Relaxed structures from a DFT study of CH2C(O)CHCCHC adsorbed on Ru(0001)

They can include metastable forms and reference structures, such as a clean host or a free molecule. Learned potentials proposed many of the starting structures, and made any amorphous part.

A slab (C6H4ORu64), relaxed in rev-vdW-DF2 with the first 32 atoms held:
75
Lattice="10.8425 0 0 -5.4212 9.3898 0 0 0 22.5" pbc="T T F"
Ru 0 1.565 6
Ru 2.711 1.565 6
Ru 5.421 1.565 6
Ru 8.132 1.565 6
Ru -1.355 3.912 6
Ru 1.355 3.912 6
Ru 4.066 3.912 6
Ru 6.777 3.912 6
Ru -2.711 6.26 6
Ru 0 6.26 6
Ru 2.711 6.26 6
Ru 5.421 6.26 6
Ru -4.066 8.607 6
Ru -1.355 8.607 6
Ru 1.355 8.607 6
Ru 4.066 8.607 6
Ru 1.355 0.783 8.138
Ru 4.066 0.783 8.138
Ru 6.777 0.783 8.138
Ru 9.487 0.783 8.138
Ru 0 3.13 8.138
Ru 2.711 3.13 8.138
Ru 5.421 3.13 8.138
Ru 8.132 3.13 8.138
Ru -1.355 5.477 8.138
Ru 1.355 5.477 8.138
Ru 4.066 5.477 8.138
Ru 6.777 5.477 8.138
Ru -2.711 7.825 8.138
Ru 0 7.825 8.138
Ru 2.711 7.825 8.138
Ru 5.421 7.825 8.138
Ru -1.357 3.884 10.25
Ru 0.005 1.564 10.271
Ru 2.714 1.558 10.274
Ru 5.432 1.565 10.279
Ru 8.131 1.551 10.27
Ru 1.365 3.902 10.252
Ru 4.074 3.916 10.267
Ru 6.779 3.927 10.276
Ru 5.438 6.248 10.284
Ru -2.716 6.259 10.252
Ru 0.009 6.263 10.259
Ru 2.729 6.256 10.266
Ru -4.072 8.593 10.276
Ru -1.351 8.611 10.276
Ru 1.356 8.615 10.255
Ru 4.071 8.612 10.267
Ru 1.349 0.775 12.339
Ru 4.064 0.781 12.334
Ru 6.746 0.795 12.332
Ru 9.507 0.814 12.322
Ru 0.002 3.097 12.316
Ru 2.715 3.098 12.317
Ru 8.13 3.08 12.329
Ru 5.45 3.163 12.338
Ru -1.321 5.417 12.316
Ru 1.346 5.46 12.338
Ru 2.705 7.856 12.336
Ru 5.407 7.858 12.324
Ru 4.072 5.454 12.418
Ru -0.022 7.847 12.389
Ru -2.706 7.943 12.396
Ru 6.762 5.457 12.455
C -2.646 6.35 13.603
C -0.189 6.528 14.014
C -1.491 6.012 14.411
C 2.368 6.406 14.435
O 2.552 7.712 14.354
C 1.021 5.838 14.464
C 3.554 5.56 14.565
H 3.366 4.555 14.962
H 4.399 6.062 15.049
H 0.906 4.925 15.064
H -1.569 5.28 15.226

A slab (C6H4ORu64), relaxed in rev-vdW-DF2 with the first 32 atoms held:
75
Lattice="10.8425 0 0 -5.4212 9.3898 0 0 0 22.5" pbc="T T F"
Ru 0 1.565 6
Ru 2.711 1.565 6
Ru 5.421 1.565 6
Ru 8.132 1.565 6
Ru -1.355 3.912 6
Ru 1.355 3.912 6
Ru 4.066 3.912 6
Ru 6.777 3.912 6
Ru -2.711 6.26 6
Ru 0 6.26 6
Ru 2.711 6.26 6
Ru 5.421 6.26 6
Ru -4.066 8.607 6
Ru -1.355 8.607 6
Ru 1.355 8.607 6
Ru 4.066 8.607 6
Ru 1.355 0.783 8.138
Ru 4.066 0.783 8.138
Ru 6.777 0.783 8.138
Ru 9.487 0.783 8.138
Ru 0 3.13 8.138
Ru 2.711 3.13 8.138
Ru 5.421 3.13 8.138
Ru 8.132 3.13 8.138
Ru -1.355 5.477 8.138
Ru 1.355 5.477 8.138
Ru 4.066 5.477 8.138
Ru 6.777 5.477 8.138
Ru -2.711 7.825 8.138
Ru 0 7.825 8.138
Ru 2.711 7.825 8.138
Ru 5.421 7.825 8.138
Ru -2.714 6.232 10.247
Ru -1.349 8.616 10.245
Ru -0.004 1.552 10.277
Ru 2.712 1.573 10.274
Ru 5.425 1.574 10.254
Ru 8.133 1.568 10.267
Ru -1.349 3.911 10.272
Ru 1.359 3.909 10.28
Ru 4.074 3.919 10.281
Ru 6.775 3.9 10.268
Ru 0.009 6.249 10.251
Ru 2.721 6.265 10.281
Ru 5.424 6.278 10.281
Ru -4.076 8.606 10.252
Ru 1.374 8.603 10.256
Ru 4.085 8.595 10.294
Ru 6.769 0.823 12.348
Ru 9.478 0.823 12.325
Ru -0.008 3.121 12.34
Ru 2.712 3.129 12.336
Ru 5.392 3.144 12.332
Ru 8.152 3.159 12.324
Ru -1.358 5.445 12.313
Ru 1.357 5.45 12.325
Ru 6.776 5.425 12.33
Ru 4.098 5.508 12.343
Ru -2.669 7.767 12.308
Ru -0.018 7.818 12.302
Ru 4.054 0.802 12.383
Ru 1.365 0.9 12.401
Ru 2.703 7.816 12.424
Ru 5.418 7.81 12.467
C -3.966 8.7 13.609
C -1.495 8.867 14.009
O 2.133 7.953 14.425
C -0.269 8.174 14.417
C -2.801 8.347 14.403
C 1.081 8.774 14.402
C 6.731 0.804 14.52
H 7.722 1.061 14.907
H 5.913 1.402 14.93
H -0.344 7.255 15.016
H -2.877 7.609 15.213

A slab (C6H4ORu64), relaxed in rev-vdW-DF2 with the first 32 atoms held:
75
Lattice="10.8425 0 0 -5.4212 9.3898 0 0 0 22.5" pbc="T T F"
Ru 0 1.565 6
Ru 2.711 1.565 6
Ru 5.421 1.565 6
Ru 8.132 1.565 6
Ru -1.355 3.912 6
Ru 1.355 3.912 6
Ru 4.066 3.912 6
Ru 6.777 3.912 6
Ru -2.711 6.26 6
Ru 0 6.26 6
Ru 2.711 6.26 6
Ru 5.421 6.26 6
Ru -4.066 8.607 6
Ru -1.355 8.607 6
Ru 1.355 8.607 6
Ru 4.066 8.607 6
Ru 1.355 0.783 8.138
Ru 4.066 0.783 8.138
Ru 6.777 0.783 8.138
Ru 9.487 0.783 8.138
Ru 0 3.13 8.138
Ru 2.711 3.13 8.138
Ru 5.421 3.13 8.138
Ru 8.132 3.13 8.138
Ru -1.355 5.477 8.138
Ru 1.355 5.477 8.138
Ru 4.066 5.477 8.138
Ru 6.777 5.477 8.138
Ru -2.711 7.825 8.138
Ru 0 7.825 8.138
Ru 2.711 7.825 8.138
Ru 5.421 7.825 8.138
Ru -1.366 3.924 10.239
Ru -4.08 8.587 10.237
Ru 4.079 8.593 10.239
Ru 0.002 1.545 10.258
Ru 8.152 1.55 10.262
Ru 2.714 1.568 10.292
Ru 5.427 1.575 10.268
Ru 1.38 3.918 10.273
Ru 4.067 3.913 10.261
Ru 6.771 3.914 10.265
Ru -2.704 6.262 10.271
Ru 0.003 6.262 10.273
Ru 2.72 6.259 10.287
Ru 5.423 6.251 10.279
Ru -1.354 8.607 10.263
Ru 1.363 8.602 10.267
Ru 4.067 0.758 12.323
Ru 6.779 0.753 12.337
Ru -0.013 3.215 12.327
Ru 8.142 3.165 12.333
Ru -1.358 5.521 12.316
Ru 1.372 5.538 12.333
Ru 4.051 5.482 12.336
Ru 6.786 5.531 12.327
Ru -0.016 7.807 12.319
Ru 2.737 7.829 12.323
Ru 5.413 7.838 12.326
Ru -2.722 7.852 12.33
Ru 1.415 0.758 12.409
Ru 9.505 0.805 12.4
Ru 5.419 3.149 12.395
Ru 2.661 3.111 12.465
C 1.209 2.233 13.712
C 9.583 2.107 14.038
O 6.878 0.885 14.353
C 7.026 2.195 14.431
C 0.039 2.632 14.447
C 8.366 2.784 14.471
C 5.826 3.015 14.559
H 4.98 2.492 15.019
H 5.989 4.019 14.968
H 8.459 3.694 15.08
H 0.102 3.379 15.251

A slab (C6H4ORu64), relaxed in rev-vdW-DF2 with the first 32 atoms held:
75
Lattice="10.8425 0 0 -5.4212 9.3898 0 0 0 22.5" pbc="T T F"
Ru 0 1.565 6
Ru 2.711 1.565 6
Ru 5.421 1.565 6
Ru 8.132 1.565 6
Ru -1.355 3.912 6
Ru 1.355 3.912 6
Ru 4.066 3.912 6
Ru 6.777 3.912 6
Ru -2.711 6.26 6
Ru 0 6.26 6
Ru 2.711 6.26 6
Ru 5.421 6.26 6
Ru -4.066 8.607 6
Ru -1.355 8.607 6
Ru 1.355 8.607 6
Ru 4.066 8.607 6
Ru 1.355 0.783 8.138
Ru 4.066 0.783 8.138
Ru 6.777 0.783 8.138
Ru 9.487 0.783 8.138
Ru 0 3.13 8.138
Ru 2.711 3.13 8.138
Ru 5.421 3.13 8.138
Ru 8.132 3.13 8.138
Ru -1.355 5.477 8.138
Ru 1.355 5.477 8.138
Ru 4.066 5.477 8.138
Ru 6.777 5.477 8.138
Ru -2.711 7.825 8.138
Ru 0 7.825 8.138
Ru 2.711 7.825 8.138
Ru 5.421 7.825 8.138
Ru 0.013 6.263 10.239
Ru 0.008 1.563 10.261
Ru 2.716 1.558 10.274
Ru 5.431 1.562 10.273
Ru 8.142 1.578 10.286
Ru -1.35 3.903 10.251
Ru 1.352 3.909 10.293
Ru 4.077 3.909 10.272
Ru 6.782 3.908 10.254
Ru -2.716 6.266 10.256
Ru 2.711 6.269 10.271
Ru 5.433 6.258 10.273
Ru -4.061 8.613 10.278
Ru -1.337 8.596 10.27
Ru 1.357 8.601 10.274
Ru 4.084 8.597 10.262
Ru 4.087 0.748 12.331
Ru 9.439 0.714 12.343
Ru 6.74 0.782 12.33
Ru 5.437 3.12 12.324
Ru 2.765 3.158 12.328
Ru -1.405 5.487 12.345
Ru 4.066 5.486 12.327
Ru 6.771 5.482 12.32
Ru -2.732 7.831 12.322
Ru 2.749 7.814 12.312
Ru 5.449 7.777 12.323
Ru 1.373 0.799 12.361
Ru 8.133 3.104 12.407
Ru 1.464 5.434 12.391
Ru 0.007 7.898 12.432
Ru 0.104 3.132 12.5
C 0.089 6.269 13.594
C -0.963 4.139 13.992
C 0.449 1.97 14.307
O 9.292 0.626 14.445
H 0.951 0.953 14.377
C -1.024 1.812 14.411
C -0.773 5.485 14.443
C 9.017 3.061 14.454
H 0.942 2.643 15.019
H 8.249 3.174 15.231
H -1.35 5.915 15.271

A slab (C6H4ORu64), relaxed in rev-vdW-DF2 with the first 32 atoms held:
75
Lattice="10.8425 0 0 -5.4212 9.3898 0 0 0 22.5" pbc="T T F"
Ru 0 1.565 6
Ru 2.711 1.565 6
Ru 5.421 1.565 6
Ru 8.132 1.565 6
Ru -1.355 3.912 6
Ru 1.355 3.912 6
Ru 4.066 3.912 6
Ru 6.777 3.912 6
Ru -2.711 6.26 6
Ru 0 6.26 6
Ru 2.711 6.26 6
Ru 5.421 6.26 6
Ru -4.066 8.607 6
Ru -1.355 8.607 6
Ru 1.355 8.607 6
Ru 4.066 8.607 6
Ru 1.355 0.783 8.138
Ru 4.066 0.783 8.138
Ru 6.777 0.783 8.138
Ru 9.487 0.783 8.138
Ru 0 3.13 8.138
Ru 2.711 3.13 8.138
Ru 5.421 3.13 8.138
Ru 8.132 3.13 8.138
Ru -1.355 5.477 8.138
Ru 1.355 5.477 8.138
Ru 4.066 5.477 8.138
Ru 6.777 5.477 8.138
Ru -2.711 7.825 8.138
Ru 0 7.825 8.138
Ru 2.711 7.825 8.138
Ru 5.421 7.825 8.138
Ru 8.131 1.553 10.242
Ru 1.365 3.908 10.238
Ru -0.006 1.551 10.284
Ru 2.72 1.574 10.281
Ru 5.438 1.554 10.274
Ru -1.34 3.91 10.272
Ru 4.055 3.903 10.279
Ru 6.768 3.915 10.256
Ru 2.728 6.247 10.254
Ru -2.704 6.253 10.253
Ru -0.01 6.252 10.281
Ru 5.433 6.253 10.271
Ru -4.058 8.597 10.273
Ru -1.353 8.602 10.271
Ru 1.359 8.611 10.272
Ru 4.056 8.599 10.269
Ru 1.358 0.715 12.324
Ru 4.102 0.78 12.336
Ru 5.389 3.144 12.322
Ru 8.095 3.181 12.346
Ru 4.116 5.479 12.319
Ru 6.767 5.479 12.322
Ru -2.691 7.806 12.326
Ru 2.73 7.788 12.312
Ru 5.408 7.819 12.329
Ru -0.021 7.875 12.329
Ru 6.723 0.749 12.44
Ru 9.569 0.701 12.389
Ru 0.032 3.014 12.445
Ru 2.676 3.142 12.384
Ru -1.314 5.497 12.424
Ru 1.386 5.559 12.368
C 8.177 1.511 13.596
C -1.297 3.464 13.964
O 1.28 3.359 14.135
C 8.465 2.651 14.437
C 0.78 4.626 14.36
C -0.703 4.707 14.433
C 1.674 5.691 14.595
H 2.695 5.44 14.891
H 1.274 6.619 15.01
H 7.84 2.94 15.29
H -1.145 5.291 15.253
